Relaxed structures: Cd0.125Zn0.875O/Mg0.1875Zn0.8125O on ZnO(10−10)

Each layer is strained to the substrate's lattice, and an alloy is one quasirandom cell.

A superlattice of the two layers (Cd4Mg6O64Zn54), relaxed in r2SCAN:
128
Lattice="10.428 0 0 0 6.456 0 0 0 22.7262" pbc="T T T"
O 0.592 1.759 0.847
O 0.592 4.693 0.846
Zn 3.947 1.679 0.898
Zn 3.947 4.778 0.898
O 5.927 1.627 0.975
Zn 9.064 1.649 0.967
O 5.927 4.831 0.975
Zn 9.064 4.807 0.967
O 3.408 0.001 1.717
Zn 6.558 0.001 1.904
O 8.555 0 1.94
Zn 1.297 3.226 1.925
O 3.291 3.229 1.95
Cd 1.236 6.454 1.907
Zn 6.494 3.229 1.978
O 8.462 3.228 1.981
Cd 3.94 0.002 3.802
O 6.124 0 3.825
O 0.674 3.228 3.8
Zn 3.865 3.23 3.849
Zn 9.125 3.228 3.834
Zn 9.053 0 3.867
O 5.854 3.228 3.851
O 0.606 0 3.965
Zn 1.235 1.635 4.836
Zn 6.543 1.645 4.819
O 8.509 1.64 4.826
Zn 1.235 4.821 4.836
Zn 6.543 4.812 4.819
O 8.51 4.816 4.826
O 3.204 1.714 4.897
O 3.204 4.745 4.897
O 0.591 1.502 6.668
Zn 3.942 1.593 6.705
O 5.926 1.611 6.696
Zn 9.065 1.589 6.716
O 5.926 4.848 6.696
Zn 3.942 4.865 6.704
Zn 9.065 4.868 6.716
O 0.591 4.952 6.668
O 3.431 3.229 7.608
O 3.3 0.001 7.704
Zn 6.479 0.002 7.704
O 8.448 0 7.711
Zn 6.551 3.23 7.657
O 8.545 3.229 7.7
Zn 1.305 6.454 7.687
Cd 1.26 3.227 7.774
O 0.665 0.001 9.56
Zn 3.87 0.002 9.603
O 5.859 0 9.58
Zn 9.117 0.001 9.558
O 6.148 3.229 9.581
Zn 9.042 3.229 9.621
Cd 3.969 3.231 9.692
O 0.593 3.229 9.83
Zn 1.226 1.562 10.635
Zn 6.55 1.573 10.569
O 8.518 1.58 10.573
Zn 1.226 4.896 10.635
Zn 6.55 4.884 10.569
O 8.518 4.878 10.573
O 3.192 1.483 10.681
O 3.192 4.977 10.681
O 5.873 1.612 12.422
Zn 9.113 1.604 12.449
O 5.873 4.844 12.422
Zn 9.113 4.852 12.449
O 0.654 1.594 12.511
Zn 3.89 1.59 12.509
O 0.654 4.862 12.512
Zn 3.89 4.866 12.51
Mg 1.282 0 13.421
Zn 6.498 0 13.391
O 8.47 0 13.402
Mg 1.277 3.228 13.368
O 3.249 3.228 13.411
Zn 6.505 3.228 13.381
O 8.48 3.228 13.381
O 3.243 0 13.464
O 0.678 3.227 15.236
O 5.85 3.227 15.242
Zn 3.899 0 15.313
Zn 9.108 -0.001 15.269
Mg 3.886 3.228 15.264
Zn 9.124 3.227 15.251
O 0.654 6.455 15.265
O 5.879 6.455 15.259
Zn 1.282 1.61 16.195
O 3.269 1.631 16.206
Zn 6.505 1.625 16.19
O 8.48 1.621 16.196
Zn 1.282 4.844 16.195
O 3.269 4.825 16.206
Zn 6.505 4.829 16.19
O 8.48 4.834 16.196
O 0.663 1.607 18.057
Zn 3.895 1.596 18.073
O 5.876 1.608 18.063
Zn 9.115 1.613 18.061
O 0.663 4.847 18.057
O 5.876 4.846 18.063
Zn 9.115 4.842 18.061
Zn 3.895 4.859 18.073
Mg 1.28 3.227 18.939
O 3.24 0 19.024
O 3.244 3.228 18.974
Zn 6.507 3.227 18.997
O 8.482 3.227 19
Mg 1.272 6.455 18.972
Zn 6.512 6.455 19.018
O 8.492 6.455 19.015
O 0.656 3.227 20.775
Zn 3.894 3.228 20.827
O 0.684 6.455 20.843
Mg 3.88 0 20.874
O 5.845 0 20.878
O 5.874 3.228 20.865
Zn 9.116 3.228 20.872
Zn 9.131 6.455 20.89
Zn 1.285 1.647 21.758
O 3.273 1.626 21.78
Zn 6.505 1.611 21.805
O 8.474 1.614 21.812
Zn 1.285 4.807 21.758
O 3.273 4.83 21.78
Zn 6.504 4.844 21.805
O 8.474 4.84 21.812
